Relaxed point defects in Na3ErV2O8 (P21/c)

Each is one defect in a periodic cell, named by the atoms that it adds and removes. Nearby atoms may have rearranged, and its site needn't be the most stable one. Unless it was free, the lattice is the bulk crystal's, which may come from another functional.

Na in place of one Er atom (Er7Na25O64V16, charge -1, atomic moments summing to 0.8 μB), relaxed in r2SCAN:
112
Lattice="0.3869 9.7011 7.142 -0.3869 9.7011 -7.142 -10.543 0 7.1592" pbc="T T T"
O -0.586 8.267 -5.432
O -2.12 11.123 -3.759
O -3.793 8.475 -3.376
Na -0.122 6.286 -2.151
Na -0.135 15.92 -2.115
V -2.934 7.924 -1.968
O -1.284 8.318 -2.036
O -5.181 11.055 -1.834
O -3.213 6.205 -1.746
Na -2.664 11.033 -1.52
O -1.684 3.515 -1.427
O -1.716 13.245 -1.434
O -3.566 8.725 -0.625
Na -0.19 9.437 -0.241
O -4.552 13.268 -0.167
Er -2.741 4.874 -0.01
Na -5.473 9.686 -0.003
Er -2.738 14.557 0.021
O -0.866 15.757 0.145
O -6.377 6.132 0.179
O -0.89 6.119 0.191
Na -10.737 9.963 0.257
O -7.36 10.675 0.637
O -1.894 0.969 0.69
O -1.944 10.603 0.67
O -3.813 6.236 1.373
Na -2.711 8.319 1.512
Na -8.266 8.367 1.537
O -3.768 15.911 1.451
V 0.023 16.293 1.545
Na -2.589 18.086 1.484
V -5.488 6.639 1.57
V 0.005 6.606 1.585
V -5.453 16.33 1.612
O -2.348 3.537 1.71
O -2.295 13.157 1.732
O -5.751 8.342 1.848
O -0.225 8.322 1.832
O -7.715 13.195 1.759
V -2.575 1.819 1.981
O -9.643 11.083 2.049
V -2.549 11.447 1.987
V -7.992 11.477 1.98
O -4.263 1.36 2.105
Na -5.306 3.527 2.122
Na -5.317 13.174 2.089
O -4.225 11.025 2.164
O -6.078 5.789 2.888
O -0.617 5.782 2.903
O -6.063 15.521 2.944
O -0.626 15.503 2.885
Na -8.122 5.014 3.441
O -7.133 10.926 3.388
O -1.648 10.948 3.374
Er -5.232 0.013 3.561
Na -10.735 9.702 3.585
Er -5.31 9.686 3.592
Er 0.194 9.7 3.569
Na -7.989 14.539 3.59
Na -2.548 14.559 3.567
Na -2.414 4.671 3.716
O -8.808 8.282 3.776
O -3.475 8.415 3.774
O -4.478 13.578 4.21
O -9.925 3.913 4.252
O -4.462 3.904 4.265
O -9.914 13.595 4.268
O -0.883 8.301 4.909
Na -5.235 6.167 5.029
O -6.314 18.079 4.996
V -2.556 7.91 5.146
O -6.276 8.338 5.051
Na -5.225 15.924 5.065
V -7.964 7.879 5.175
V -7.991 17.654 5.171
O -4.819 11.06 5.307
O -8.193 6.16 5.443
O -2.819 6.205 5.427
O -10.342 11.132 5.446
O -8.245 15.944 5.422
V -5.088 12.769 5.542
Na -7.829 1.381 5.643
V -10.547 3.09 5.571
V -5.053 3.058 5.584
V -10.565 12.807 5.609
Na -7.951 11.014 5.667
Na -2.356 11.04 5.695
O -6.773 13.189 5.702
O -6.728 3.465 5.779
O -8.644 8.728 6.468
O -3.114 8.763 6.477
O -8.597 18.496 6.488
O -4.197 13.308 6.918
O -9.65 3.576 6.964
O -9.675 13.344 7.008
Na -5.079 9.694 7.145
Er -7.803 14.543 7.133
Er -7.8 4.824 7.165
O -5.957 6.09 7.378
O -7.039 10.636 7.816
O -8.858 6.18 8.584
Na -7.799 8.357 8.607
O -8.826 15.856 8.588
O -7.336 13.193 8.866
O -5.336 8.339 8.99
V -7.599 11.488 9.148
Na -10.418 3.411 9.304
Na -10.405 13.182 9.27
O -9.272 11.097 9.386
O -6.681 10.983 10.521
O -8.504 8.454 10.927
O -9.929 11.075 12.468

Na in place of one V atom (Er8Na25O64V15, charge -4), loosely relaxed in r2SCAN:
112
Lattice="0.3869 9.7011 7.142 -0.3869 9.7011 -7.142 -10.543 0 7.1592" pbc="T T T"
O -0.645 8.367 -5.309
O -1.969 11.027 -3.905
Er -5.521 9.574 -3.389
O -3.796 8.388 -3.038
O -1.36 8.825 -2.164
O -5.072 11.04 -1.738
O -3.64 6.162 -1.614
V -2.785 7.741 -1.582
Na -2.651 10.811 -1.633
O -1.719 13.135 -1.398
O -1.566 3.55 -1.237
O -1.413 6.733 -0.818
O -3.419 8.581 -0.27
Na -0.271 9.512 -0.155
O -4.58 13.371 -0.205
Er -2.706 14.572 -0.046
Er -2.552 5.076 0.136
O -0.969 15.919 0.151
Na -5.216 9.803 0.255
O -6.524 6.194 0.378
O -1.932 10.842 0.615
O -7.338 10.52 0.745
Na -8.157 8.251 1.542
O -3.698 15.89 1.487
V -0.078 16.352 1.54
O -3.997 6.059 1.621
V -5.386 16.298 1.649
O -2.709 3.34 1.681
Na -2.282 7.806 1.716
O -1.244 5.566 1.753
V -5.595 6.645 1.764
O -7.501 13.072 1.788
O -2.413 13.261 1.761
Na -2.721 18.007 1.775
V -2.603 1.668 1.886
O -0.115 8.543 1.903
Na -5.102 3.468 2.001
O -5.744 8.371 1.983
V -7.923 11.411 2.046
V -2.581 11.536 1.974
O -4.232 1.061 2.118
Na -5.213 13.199 2.069
O -4.254 11.037 2.157
O -9.622 11.161 2.169
Na 0.102 13.247 2.168
O -0.781 15.532 2.829
O -5.951 15.406 2.948
O -6.274 5.926 3.119
Na -2.582 4.861 3.406
O -1.652 11.086 3.361
Er 0.164 9.757 3.471
O -7.142 10.856 3.493
Na -7.995 14.573 3.519
Na -2.838 14.842 3.526
Er -10.73 9.761 3.572
Er -5.247 9.714 3.672
O -8.976 8.296 3.815
Na -7.778 4.506 3.899
O -3.459 8.434 3.902
O -4.497 3.873 4.207
O -4.468 13.408 4.181
O -10.09 13.815 4.185
O -9.933 3.975 4.254
Na -10.532 6.256 4.69
O -0.897 8.454 5.014
Na -5.174 6.268 5.099
O -6.37 8.37 5.056
O -6.427 18.147 5.126
V -8.031 7.883 5.211
V -2.517 7.898 5.247
O -10.194 11.214 5.229
Na -5.422 15.989 5.212
O -2.757 6.161 5.334
V -8.064 17.59 5.281
O -4.801 10.997 5.445
O -8.058 15.859 5.429
V -10.564 12.893 5.514
V -5.039 3.049 5.564
V -10.459 3.143 5.632
O -8.222 6.188 5.555
Na -2.358 11.288 5.614
V -5.08 12.737 5.583
Na -7.823 1.251 5.775
O -6.719 3.399 5.754
Na -7.88 11.016 5.8
O -6.773 13.165 5.777
O -8.703 8.719 6.501
O -3.153 8.551 6.648
O -8.71 18.312 6.647
Na 0.167 9.461 6.911
O -4.174 13.337 6.88
O -9.683 13.355 6.936
O -9.503 3.679 6.964
Er -7.821 14.515 7.202
O -5.794 6.12 7.337
Er -7.678 4.896 7.379
Na -4.975 9.729 7.361
O -1.57 10.639 7.66
Na -10.313 6.745 7.756
O -7.013 10.577 7.902
O -8.974 15.824 8.583
Na -8.058 8.261 8.748
O -8.526 5.977 8.837
O -7.174 13.182 8.909
Na -10.399 3.731 9.113
O -5.265 8.276 9.125
V -7.497 11.486 9.232
O -9.184 11.248 9.482
Na -10.179 6.511 10.373
O -6.6 10.969 10.607
O -8.594 8.414 11.068
O -9.836 11.14 12.533

Na in place of one V atom (Er8Na25O64V15, charge -3, atomic moments summing to 0.8 μB), loosely relaxed in r2SCAN:
112
Lattice="0.3869 9.7011 7.142 -0.3869 9.7011 -7.142 -10.543 0 7.1592" pbc="T T T"
O -0.654 8.37 -5.297
O -1.975 11.028 -3.875
Er -5.517 9.621 -3.404
O -3.782 8.41 -3.056
O -1.361 8.801 -2.125
O -3.636 6.158 -1.672
O -5.071 11.051 -1.732
V -2.813 7.768 -1.613
Na -2.651 10.849 -1.603
O -1.729 13.133 -1.397
O -1.577 3.561 -1.285
O -1.451 6.728 -0.722
O -3.49 8.591 -0.32
O -4.589 13.385 -0.196
Na -0.266 9.517 -0.109
Er -2.644 5.056 -0.002
Er -2.701 14.57 -0.031
O -0.965 15.922 0.157
Na -5.249 9.819 0.256
O -6.496 6.173 0.369
O -1.921 1.009 0.559
O -1.949 10.806 0.63
O -7.359 10.498 0.753
Na -8.156 8.246 1.531
O -3.696 15.9 1.48
V -0.077 16.354 1.548
O -3.948 6.069 1.587
V -5.378 16.317 1.646
O -2.534 3.463 1.719
V -5.567 6.63 1.748
Na -2.418 7.917 1.67
O -1.204 5.552 1.753
O -7.514 13.051 1.792
O -2.415 13.241 1.764
Na -2.717 18.035 1.755
V -2.557 1.755 1.916
Na -5.118 3.517 2.009
O -5.734 8.348 1.986
O -0.231 8.41 1.953
V -2.59 11.519 1.987
O -4.199 1.183 2.134
V -7.935 11.39 2.055
Na -5.221 13.193 2.076
Na 0.103 13.213 2.145
O -4.264 11.022 2.171
O -9.637 11.146 2.184
O -0.775 15.521 2.831
O -5.959 15.425 2.935
O -6.218 5.878 3.096
O -1.654 11.061 3.365
Na -2.632 4.925 3.454
Er 0.148 9.713 3.464
O -7.155 10.84 3.502
Na -7.977 14.545 3.529
Na -2.837 14.825 3.491
Er -10.731 9.746 3.589
Er -5.261 9.701 3.684
O -8.995 8.293 3.845
Na -7.774 4.501 3.891
O -3.457 8.439 3.913
O -9.928 3.947 4.228
O -4.487 3.878 4.212
O -4.478 13.42 4.189
O -10.113 13.826 4.174
Na -10.567 6.204 4.72
O -0.888 8.45 5.038
Na -5.188 6.276 5.116
O -6.395 8.356 5.065
O -6.418 18.16 5.091
V -8.053 7.87 5.237
O -10.208 11.214 5.235
Na -5.434 15.991 5.186
V -2.515 7.918 5.265
V -8.052 17.595 5.257
O -2.765 6.182 5.365
O -4.806 11.001 5.438
O -8.045 15.866 5.419
V -10.576 12.896 5.508
V -10.468 3.122 5.6
V -5.036 3.06 5.57
O -8.247 6.171 5.562
Na -2.351 11.25 5.623
V -5.074 12.736 5.588
O -6.719 3.401 5.746
Na -7.836 1.255 5.772
Na -7.881 11.015 5.802
O -6.759 13.167 5.794
O -8.727 8.678 6.55
O -8.702 18.326 6.616
O -3.133 8.613 6.654
O -9.506 3.654 6.931
Na 0.179 9.475 6.934
O -4.141 13.315 6.891
O -9.691 13.364 6.921
Er -7.831 14.524 7.202
O -5.819 6.154 7.348
Er -7.666 4.87 7.372
Na -4.946 9.773 7.374
Na -10.217 6.798 7.68
O -6.992 10.573 7.89
O -8.967 15.844 8.58
O -8.555 5.927 8.838
Na -7.927 8.207 8.767
O -7.231 13.167 8.905
Na -10.286 3.68 9.099
O -5.234 8.304 9.121
V -7.519 11.463 9.214
O -9.208 11.166 9.426
Na -10.086 6.499 10.454
O -6.618 10.963 10.595
O -8.588 8.397 11.033
O -9.869 11.117 12.502

Er in place of one O atom (Er9Na24O63V16, charge +1, atomic moments summing to 1.8 μB), loosely relaxed in r2SCAN:
112
Lattice="0.3869 9.7011 7.142 -0.3869 9.7011 -7.142 -10.543 0 7.1592" pbc="T T T"
O -0.596 8.437 -5.246
O -2.059 11.148 -3.638
O -3.864 8.388 -3.453
Er -0.214 9.792 -3.496
O -1.337 8.431 -2.163
V -2.995 7.94 -2.034
O -5.298 11.058 -1.837
O -3.233 6.243 -1.712
O -1.687 3.474 -1.41
Na -2.887 10.97 -1.258
O -1.678 12.989 -1.113
O -3.702 8.826 -0.794
Na -5.792 9.453 -0.223
O -4.582 13.287 -0.219
O -0.812 6.002 -0.149
Er -2.684 4.867 -0.026
Er -2.763 14.552 0.063
O -6.219 6.186 0.163
Na -10.624 10.011 0.246
O -1.105 16.08 0.197
O -7.487 10.651 0.595
O -1.727 1.103 0.763
O -1.824 10.701 0.765
V 0.048 6.689 1.154
Na -3.02 8.82 1.246
O -3.843 15.946 1.347
O -3.589 6.38 1.509
V -5.52 16.337 1.548
V -0.051 16.441 1.546
V -5.379 6.673 1.587
Na -8.208 8.349 1.596
Na -2.647 18.044 1.571
O -7.755 13.17 1.742
O -2.319 3.599 1.831
O -5.658 8.366 1.849
O -2.288 13.231 1.81
V -2.502 1.855 2.027
O -0.687 8.142 1.97
V -7.975 11.458 1.975
O -4.162 1.329 2.104
Na -5.297 3.442 2.082
V -2.476 11.517 2.082
O -4.116 10.976 2.215
O -9.664 11.067 2.217
Na -5.323 13.159 2.166
O -6.031 5.782 2.843
O -6.135 15.466 2.839
O -0.629 15.558 2.842
Er -2.107 6.732 3.131
O -7.007 10.911 3.294
Na -8.236 14.72 3.42
O -1.615 10.998 3.479
Er 0.139 9.62 3.567
Na -7.853 4.646 3.737
Er -5.16 9.642 3.677
Na -2.392 14.438 3.732
O -3.466 8.204 3.943
O -8.98 8.464 3.885
Na -2.257 3.794 4.12
O -9.953 3.846 4.189
O -4.491 3.838 4.204
O -10.389 13.813 4.196
O -4.429 13.619 4.265
O -0.871 8.04 4.707
Na -10.607 6.3 4.878
Na -5.253 15.885 4.932
Na -5.196 6.247 4.991
O -6.371 8.401 5.037
O -6.317 18.107 4.982
V -7.985 17.636 5.139
O -2.606 5.923 5.187
V -8.033 7.92 5.229
O -4.804 11.084 5.339
O -10.117 11.18 5.317
O -8.239 6.193 5.396
O -8.146 15.913 5.387
Na -10.474 15.954 5.413
V -10.556 3.028 5.519
Na -7.869 1.418 5.578
V -5.118 3.068 5.551
V -2.447 7.81 5.579
Na -7.73 11.079 5.574
V -10.561 12.847 5.586
V -5.031 12.799 5.592
O -6.79 3.532 5.676
Na -2.358 11.037 5.785
O -6.703 13.221 5.775
O -8.625 18.399 6.48
O -8.66 8.637 6.607
O -3.083 8.911 6.697
O -9.612 13.532 6.841
O -9.586 3.469 6.875
O -4.137 13.31 6.986
Er -7.816 4.85 7.152
Na -5.051 9.768 7.223
Er -7.693 14.621 7.175
O -6.014 6.158 7.284
Na -10.403 9.867 7.277
O -7.017 10.699 7.741
O -8.941 15.982 8.42
O -8.885 6.058 8.666
Na -7.718 8.29 8.666
O -7.488 13.182 8.88
O -5.401 8.34 8.994
Na -10.311 3.522 9.092
V -7.667 11.448 9.079
O -9.329 10.913 9.219
Na -10.298 13.256 9.18
O -6.731 10.96 10.446
Er -4.879 9.715 10.671
O -8.522 8.415 10.902
O -9.947 11.004 12.428

Er in place of one O atom (Er9Na24O63V16, charge +3), loosely relaxed in r2SCAN:
112
Lattice="0.3869 9.7011 7.142 -0.3869 9.7011 -7.142 -10.543 0 7.1592" pbc="T T T"
O -0.704 8.261 -5.35
Er -0.217 9.694 -3.768
O -2.018 10.974 -3.831
Er -5.663 9.691 -3.545
O -3.808 8.468 -3.356
O -1.175 8.074 -2.395
V -2.894 7.806 -2.1
Na -0.132 15.924 -2.098
O -3.318 6.174 -1.799
O -5.15 11.033 -1.821
O -0.162 10.756 -1.68
Na -2.816 11.186 -1.631
O -1.635 13.261 -1.514
O -1.624 3.565 -1.429
O -3.034 8.723 -0.656
Er -0.696 8.86 -0.366
O -4.546 13.265 -0.241
Na -5.438 9.59 -0.08
Er -2.692 4.876 -0.01
Er -2.731 14.535 -0.014
O -0.957 6.504 0.076
O -0.863 15.741 0.13
O -6.49 6.088 0.328
O -1.896 0.985 0.614
O -7.273 10.69 0.624
O -1.535 10.542 0.756
O -3.853 6.121 1.4
Na -8.147 8.253 1.444
O -3.845 15.795 1.447
Na -2.753 17.996 1.492
V -0.092 6.674 1.607
V -0.049 16.246 1.556
O -2.354 3.491 1.696
V -5.51 6.592 1.655
Na -3.069 8.277 1.689
O -2.288 13.072 1.677
O -7.792 13.196 1.694
V -5.516 16.29 1.657
O -5.628 8.331 1.832
V -2.552 1.769 1.928
V -7.968 11.47 1.923
Na -5.166 3.543 2.048
O -9.625 10.94 2.046
V -2.395 11.379 1.995
Na -5.28 13.018 1.965
O -4.22 1.279 2.088
O -4.025 10.811 2.076
Na 0.066 13.243 2.381
O -0.74 15.409 2.837
O -0.354 5.613 2.885
O -6.126 15.517 2.999
O -6.052 5.886 3.062
O -7.04 11.031 3.316
O -1.563 11.006 3.44
Na -2.772 14.639 3.376
Na -7.919 4.849 3.613
Na -2.434 4.804 3.611
Er -5.288 9.693 3.588
O -8.929 8.419 3.716
Na -7.84 14.23 3.775
O -3.517 8.411 3.889
O -4.497 13.46 4.085
O -4.417 3.839 4.215
O -9.81 13.086 4.197
O -9.801 3.911 4.382
Na -10.649 6.002 4.885
O -0.863 8.357 4.986
O -6.509 8.545 5.111
O -6.269 18.033 5.076
Na -5.236 6.306 5.169
V -2.542 7.923 5.226
V -8.14 7.985 5.167
Na -5.359 15.832 5.162
V -7.957 17.58 5.19
O -2.78 6.209 5.442
O -8.282 6.283 5.444
O -4.91 11.042 5.352
O -8.244 15.862 5.423
V -5.065 3.048 5.529
V -10.603 12.555 5.55
V -5.051 12.779 5.498
Na -7.441 11.014 5.599
Na -7.848 1.315 5.707
V -10.506 3.079 5.656
O -6.752 3.524 5.711
Na -2.387 11.127 5.674
O -6.714 13.256 5.719
O -8.999 8.785 6.442
O -8.605 18.39 6.499
O -3.141 8.729 6.556
O -4.091 13.337 6.818
O -9.62 13.002 6.909
O -9.705 3.637 7.08
Er -7.814 4.775 7.079
Na 0.331 9.577 7.079
Er -7.873 14.495 7.167
Na -4.991 9.829 7.323
O -6.124 6.145 7.448
Na -9.515 10.831 7.548
O -7.176 10.621 7.929
Na -7.741 8.337 8.618
O -8.922 15.79 8.629
O -10.437 8.435 8.906
O -7.224 13.219 8.907
O -5.304 8.31 9.037
Na -10.386 3.392 9.267
V -7.521 11.562 9.301
O -9.2 11.271 9.636
O -6.587 11.057 10.638
Er -10.261 9.711 10.841
O -8.428 8.446 10.941
O -9.869 11.067 12.551

Er in place of one O atom (Er9Na24O63V16, charge +5), loosely relaxed in r2SCAN:
112
Lattice="0.3869 9.7011 7.142 -0.3869 9.7011 -7.142 -10.543 0 7.1592" pbc="T T T"
O -0.582 8.396 -5.254
O -1.952 11.296 -3.825
O -3.665 8.495 -3.559
Er -5.514 9.733 -3.616
Er -0.307 9.81 -3.552
Na -0.199 6.247 -2.325
V -2.947 8.021 -2.071
O -1.291 8.501 -2.064
O -5.237 11.155 -1.906
O -3.133 6.298 -1.811
O -1.589 3.539 -1.405
O -1.654 12.897 -1.067
Na -2.971 10.995 -0.98
O -3.759 8.848 -0.853
Er -2.847 4.808 -0.267
Na -5.851 9.415 -0.292
O -4.544 13.302 -0.2
O -6.311 6.219 0.149
Na -10.777 9.89 0.128
Er -2.669 14.493 0.101
O -1.021 15.983 0.18
O -0.929 6.05 0.481
O -7.384 10.761 0.522
O -1.864 1.264 0.625
O -1.763 10.517 0.942
O -3.707 6.355 1.273
Na -3.219 8.792 1.27
Na -2.705 17.979 1.327
V -5.459 6.683 1.544
O -3.796 15.777 1.462
V -0.03 16.392 1.546
Na -8.305 8.362 1.585
V -5.451 16.306 1.584
O -7.763 13.141 1.848
O -2.295 13.154 1.777
V -2.501 2.057 1.943
O -2.266 3.899 1.872
O -5.692 8.368 1.856
V -7.953 11.406 1.937
O -9.613 10.92 2.119
O -4.109 1.524 2.186
Na -5.374 3.492 2.164
V -2.44 11.456 2.169
Na -5.231 13.118 2.205
O -4.082 10.902 2.342
O -0.412 7.72 2.386
Er -2.097 6.13 2.62
O -6.028 5.812 2.844
O -0.658 15.516 2.819
O -6.143 15.509 2.879
O -7.017 10.781 3.261
Na -2.686 14.792 3.381
Na -7.883 4.715 3.639
O -3.229 8.051 3.559
O -1.554 11.089 3.58
Na -8.136 14.602 3.577
Er -5.266 9.637 3.673
O -10.524 13.898 4.136
Na -2.222 3.643 4.199
O -9.882 3.981 4.244
O -9.132 8.414 4.226
O -4.397 4.033 4.258
O -4.302 13.59 4.369
O -2.119 6.011 4.878
O -6.306 18.132 4.907
Na -5.323 15.907 4.978
Na -5.435 6.252 5.098
V -2.455 7.76 5.106
O -0.99 8.631 5.241
O -10.067 11.236 5.165
V -7.965 17.655 5.176
O -6.63 8.5 5.297
O -4.846 11.028 5.339
Na -10.548 16.064 5.3
Na -7.73 11.234 5.417
O -8.161 15.938 5.413
Na -7.764 1.395 5.487
V -5.05 3.15 5.531
O -8.2 6.185 5.466
V -8.215 7.875 5.52
V -10.569 12.872 5.503
V -10.453 3.128 5.557
O -6.739 3.586 5.627
V -5.036 12.755 5.616
Na -2.346 11.163 5.684
O -6.682 13.273 5.693
O -3.527 8.128 6.325
O -8.541 18.438 6.531
O -9.591 13.482 6.76
O -9.56 3.64 6.937
O -9.257 8.146 7.088
Na -5.26 9.575 7.072
O -4.172 13.205 7.059
Er -7.667 4.707 7.226
Er -7.747 14.605 7.165
O -6.013 6.173 7.343
Na -10.225 10.289 7.271
O -7.331 10.539 7.58
V -10.149 7.003 8.185
O -8.907 15.927 8.514
O -8.95 5.965 8.732
O -7.385 13.117 8.804
O -5.195 8.332 8.978
Na -7.494 8.44 8.976
V -7.686 11.408 8.983
Na -10.222 3.385 9.101
O -9.363 11.03 9.323
Na -10.372 13.288 9.323
O -6.675 10.8 10.235
Er -10.331 9.769 10.871
O -8.575 8.435 10.985
O -9.76 11.118 12.461

Er in place of one O atom (Er9Na24O63V16, charge +2, atomic moments summing to 0.9 μB), loosely relaxed in r2SCAN:
112
Lattice="0.3869 9.7011 7.142 -0.3869 9.7011 -7.142 -10.543 0 7.1592" pbc="T T T"
O -0.599 8.452 -5.243
O -2.047 11.165 -3.655
Er -0.207 9.793 -3.488
O -3.855 8.397 -3.44
O -1.33 8.442 -2.141
V -2.987 7.944 -2.024
O -5.268 11.082 -1.845
O -3.21 6.241 -1.714
O -1.69 3.479 -1.433
Na -2.888 10.953 -1.223
O -1.681 12.966 -1.079
O -3.703 8.814 -0.779
Na -5.779 9.478 -0.221
O -4.58 13.311 -0.224
Er -2.718 4.832 -0.061
O -0.826 5.977 -0.067
Er -2.751 14.54 0.1
O -6.213 6.181 0.158
O -1.144 16.135 0.183
Na -10.618 10.036 0.255
O -7.49 10.651 0.585
O -1.72 1.18 0.745
O -1.795 10.679 0.788
Na -2.988 8.797 1.249
O -3.852 15.94 1.342
O -3.609 6.36 1.478
V -0.067 16.463 1.526
V -5.392 6.673 1.575
Na -8.235 8.364 1.582
V -5.525 16.339 1.555
Na -2.653 18.025 1.59
O -7.757 13.168 1.743
O -5.655 8.356 1.845
O -2.288 13.208 1.827
O -2.309 3.667 1.874
V -2.492 1.902 2.026
O -0.741 8.077 1.987
V -7.966 11.453 1.971
O -4.14 1.35 2.104
Na -5.326 3.426 2.095
V -2.468 11.491 2.096
O -4.107 10.944 2.206
O -9.65 11.059 2.223
Na -5.314 13.15 2.178
O -6.042 5.804 2.839
O -6.13 15.468 2.849
O -0.634 15.562 2.814
Er -2.173 6.606 3.11
O -6.982 10.901 3.28
Na -8.216 14.703 3.43
O -1.631 10.962 3.505
Er 0.15 9.626 3.577
Na -7.864 4.653 3.73
Er -5.163 9.635 3.677
Na -2.389 14.439 3.725
O -8.977 8.465 3.886
O -3.445 8.133 3.957
Na -2.272 3.735 4.173
O -9.956 3.848 4.183
O -4.499 3.879 4.203
O -10.467 13.848 4.184
O -4.418 13.615 4.285
O -0.864 8.009 4.705
Na -10.637 6.287 4.892
Na -5.253 15.899 4.924
Na -5.224 6.247 5.016
O -6.37 8.388 5.031
O -6.322 18.136 4.982
V -7.987 17.645 5.12
O -2.593 5.922 5.195
V -8.036 7.915 5.229
O -4.801 11.069 5.336
O -10.102 11.212 5.296
O -8.255 6.189 5.4
O -8.127 15.921 5.374
Na -10.455 15.955 5.432
V -10.557 3.027 5.51
V -5.112 3.087 5.547
Na -7.863 1.413 5.571
V -2.415 7.801 5.565
Na -7.72 11.072 5.557
V -5.039 12.783 5.595
V -10.578 12.866 5.573
O -6.79 3.531 5.674
Na -2.355 11.048 5.78
O -6.709 13.216 5.766
O -8.65 18.404 6.451
O -8.657 8.641 6.605
O -3.043 8.874 6.687
O -9.63 13.57 6.816
O -9.594 3.471 6.868
O -4.152 13.278 7.004
Er -7.811 4.832 7.141
Na -5.031 9.771 7.229
Er -7.707 14.619 7.16
O -6.041 6.172 7.3
Na -10.357 9.933 7.254
O -7.015 10.703 7.737
V -10.469 6.716 8.331
O -8.964 16 8.378
Na -7.679 8.334 8.647
O -8.909 6.044 8.677
O -7.506 13.188 8.87
O -5.376 8.346 8.998
Na -10.305 3.502 9.085
V -7.666 11.453 9.075
O -9.326 10.902 9.223
Na -10.292 13.269 9.174
O -6.715 10.979 10.435
Er -4.865 9.727 10.676
O -8.522 8.408 10.871
O -9.946 11.001 12.42

Er in place of one O atom (Er9Na24O63V16, charge +4, atomic moments summing to 0.7 μB), loosely relaxed in r2SCAN:
112
Lattice="0.3869 9.7011 7.142 -0.3869 9.7011 -7.142 -10.543 0 7.1592" pbc="T T T"
O -0.686 8.26 -5.348
Er -0.232 9.694 -3.763
O -2.029 10.971 -3.809
O -3.815 8.419 -3.366
O -1.191 8.087 -2.368
V -2.907 7.796 -2.088
Na -0.157 15.923 -2.053
O -3.305 6.164 -1.775
O -5.124 10.972 -1.818
O -0.101 10.756 -1.687
Na -2.813 11.202 -1.59
O -1.629 13.25 -1.496
O -1.611 3.595 -1.44
O -3.07 8.716 -0.646
Er -0.765 8.947 -0.374
O -4.55 13.234 -0.256
Na -5.445 9.528 -0.098
Er -2.713 4.857 0.004
Er -2.737 14.525 -0.005
Na -0.04 19.331 -0.02
O -0.935 6.517 0.133
O -0.872 15.731 0.148
O -6.456 6.083 0.338
O -1.896 0.996 0.631
O -7.308 10.6 0.617
O -1.615 10.65 0.666
Na -8.167 8.269 1.331
O -3.802 6.168 1.405
O -3.858 15.772 1.452
Na -2.738 17.966 1.491
V -0.083 6.753 1.624
V -0.037 16.244 1.557
O -2.317 3.501 1.711
V -5.475 6.591 1.666
Na -3.083 8.353 1.728
O -2.332 13.102 1.723
O -7.768 13.151 1.657
V -5.519 16.283 1.65
O -0.247 8.48 1.843
V -2.552 1.78 1.944
O -5.637 8.323 1.855
V -7.971 11.428 1.906
O -9.638 10.928 2.034
V -2.407 11.404 1.998
Na -5.222 13.007 1.984
O -4.222 1.297 2.086
Na -5.198 3.533 2.059
O -4.027 10.816 2.137
Na 0.065 13.215 2.395
O -0.703 15.407 2.847
O -0.426 5.711 2.87
O -6.158 15.53 2.989
O -5.988 5.853 3.069
O -7.061 11.006 3.309
O -1.51 10.999 3.396
Na -2.735 14.638 3.408
Na -2.477 4.827 3.608
Na -7.93 4.912 3.561
Er -5.306 9.679 3.613
Er -5.246 19.379 3.573
Na -7.785 14.148 3.789
O -8.974 8.418 3.851
O -3.547 8.389 3.919
O -4.498 13.511 4.115
O -4.362 3.752 4.185
O -9.847 13.148 4.172
O -9.78 3.936 4.387
Na -10.606 6.048 4.851
O -0.875 8.377 5.009
O -6.329 18.018 4.992
Na -5.361 15.828 5.142
V -8.005 17.532 5.057
Na -5.226 6.368 5.18
V -2.548 7.923 5.247
O -6.565 8.597 5.204
V -8.169 7.972 5.281
O -4.891 11.057 5.335
O -8.237 15.832 5.394
V -5.024 2.986 5.498
O -2.77 6.205 5.457
O -8.235 6.254 5.464
V -10.594 12.571 5.538
V -5.037 12.788 5.512
O -6.73 3.421 5.622
Na -7.411 11.033 5.58
Na -7.803 1.252 5.673
V -10.487 3.144 5.68
Na -2.35 11.126 5.659
O -6.704 13.248 5.733
O -8.705 18.394 6.308
O -9.064 8.647 6.631
O -3.15 8.724 6.576
O -9.606 13.026 6.886
O -4.089 13.323 6.853
Er -7.688 4.663 6.988
O -9.714 3.794 7.099
Er -7.851 14.5 7.172
Na -4.951 9.882 7.33
O -6.135 6.141 7.438
Na -9.468 10.851 7.51
O -7.162 10.658 7.894
Na -7.583 8.432 8.571
O -8.9 15.819 8.61
O -7.24 13.224 8.925
O -5.278 8.309 9.008
Na -10.407 3.351 9.244
V -7.52 11.558 9.292
O -9.195 11.229 9.621
O -6.588 11.004 10.608
O -8.5 8.286 10.759
Er -10.231 9.729 10.921
O -9.846 11.13 12.599
